Relaxed crystal structures

HgZn2O3 (Fdd2), relaxed in HSE06:
{"group": "Fdd2", "cell": {"a": 6.775, "b": 20.408, "c": 9.401}, "sites": [["Hg", "16b", 0.0083, 0.1711, 0], ["Zn", "8a", 0, 0, 0.4939], ["Zn", "8a", 0, 0, 0.9958], ["Zn", "16b", -0.0002, 0.3359, 0.995], ["O", "16b", 0.0016, 0.2621, 0.1335], ["O", "16b", 0.0214, 0.4228, 0.6185], ["O", "16b", 0.0249, 0.0818, 0.6083]]}

Sr3Zn4As2O4 (I4/mmm), relaxed in HSE06:
{"group": "I4/mmm", "cell": {"a": 4.084, "c": 25.7}, "sites": [["Sr", "2b", 0, 0, 0.5], ["Sr", "4e", 0, 0, 0.3732], ["Zn", "4e", 0, 0, 0.073], ["Zn", "4d", 0, 0.5, 0.25], ["As", "4e", 0, 0, 0.1902], ["O", "8g", 0, 0.5, 0.0671]]}

LaZnAsO (R-3m), relaxed in HSE06:
{"group": "R-3m", "cell": {"a": 4.107, "c": 32.075}, "sites": [["La", "6c", 0, 0, 0.38], ["Zn", "6c", 0, 0, 0.1957], ["As", "6c", 0, 0, 0.1137], ["O", "6c", 0, 0, 0.3061]]}

LaZnSbO (R-3m), relaxed in HSE06:
{"group": "R-3m", "cell": {"a": 4.279, "c": 33.545}, "sites": [["La", "6c", 0, 0, 0.3764], ["Zn", "6c", 0, 0, 0.1951], ["Sb", "6c", 0, 0, 0.1115], ["O", "6c", 0, 0, 0.3081]]}

La2Zn2SbAsO2 (R3m), relaxed in HSE06:
{"group": "R3m", "cell": {"a": 4.188, "c": 32.871}, "sites": [["La", "3a", 0, 0, 0.3781], ["La", "3a", 0, 0, 0.6219], ["Zn", "3a", 0, 0, 0.1887], ["Zn", "3a", 0, 0, 0.799], ["As", "3a", 0, 0, 0.1093], ["Sb", "3a", 0, 0, 0.8844], ["O", "3a", 0, 0, 0.3069], ["O", "3a", 0, 0, 0.6927]]}

La3Zn3SbAs2O3 (C2/m), relaxed in HSE06:
{"group": "C2/m", "cell": {"a": 7.211, "b": 12.483, "c": 11.114, "beta": 102.14}, "sites": [["La", "4i", 0.379, 0, 0.1358], ["La", "8j", 0.3761, 0.3321, 0.1364], ["Zn", "4i", 0.7768, 0, 0.4034], ["Zn", "8j", 0.8105, 0.3249, 0.4161], ["Sb", "4i", 0.1126, 0, 0.3444], ["As", "8j", 0.107, 0.3313, 0.337], ["O", "4i", 0.6918, 0, 0.0804], ["O", "8j", 0.6931, 0.3331, 0.0793]]}

Nd2Zn2SbAsO2 (P2/m), relaxed in HSE06:
{"group": "P2/m", "cell": {"a": 7.166, "b": 4.131, "c": 11.072, "beta": 101.72}, "sites": [["Nd", "2m", 0.3753, 0, 0.1331], ["Nd", "2n", 0.8735, 0.5, 0.1326], ["Zn", "2m", 0.7773, 0, 0.4034], ["Zn", "2n", 0.3133, 0.5, 0.4243], ["Sb", "2m", 0.1073, 0, 0.3397], ["As", "2n", 0.5981, 0.5, 0.3303], ["O", "2m", 0.6919, 0, 0.0812], ["O", "2n", 0.1922, 0.5, 0.0795]]}

La2Zn2SbAsO2 (P2/m), relaxed in HSE06:
{"group": "P2/m", "cell": {"a": 7.265, "b": 4.186, "c": 11.181, "beta": 101.81}, "sites": [["La", "2m", 0.3766, 0, 0.1349], ["La", "2n", 0.8736, 0.5, 0.1338], ["Zn", "2m", 0.778, 0, 0.4035], ["Zn", "2n", 0.3133, 0.5, 0.4223], ["Sb", "2m", 0.1082, 0, 0.3428], ["As", "2n", 0.6005, 0.5, 0.334], ["O", "2m", 0.6912, 0, 0.0794], ["O", "2n", 0.1922, 0.5, 0.0779]]}

La2Zn2SbAsO2 (P2/m), relaxed in HSEsol:
{"group": "P2/m", "cell": {"a": 7.191, "b": 4.144, "c": 11.063, "beta": 101.71}, "sites": [["La", "2m", 0.3764, 0, 0.1357], ["La", "2n", 0.8736, 0.5, 0.1348], ["Zn", "2m", 0.7763, 0, 0.4036], ["Zn", "2n", 0.3125, 0.5, 0.4237], ["Sb", "2m", 0.1073, 0, 0.3435], ["As", "2n", 0.5989, 0.5, 0.3338], ["O", "2m", 0.6914, 0, 0.0801], ["O", "2n", 0.192, 0.5, 0.0788]]}

La2Zn2SbAsO2 (P4mm), relaxed in HSE06:
{"group": "P4mm", "cell": {"a": 4.159, "c": 9.388}, "sites": [["La", "1a", 0, 0, 0.125], ["La", "1b", 0.5, 0.5, 0.875], ["Zn", "2c", 0.5, 0, 0.4793], ["As", "1b", 0.5, 0.5, 0.3152], ["Sb", "1a", 0, 0, 0.6642], ["O", "2c", 0.5, 0, -0.0007]]}

La2Zn2SbAsO2 (Pmma), relaxed in HSE06:
{"group": "Pmma", "cell": {"a": 5.879, "b": 5.91, "c": 9.39}, "sites": [["La", "2e", 0.25, 0, 0.1243], ["La", "2f", 0.25, 0.5, 0.8751], ["Zn", "4h", 0, 0.2643, 0.5], ["Sb", "2e", 0.25, 0, 0.6776], ["As", "2f", 0.25, 0.5, 0.3309], ["O", "4g", 0, 0.2518, 0]]}
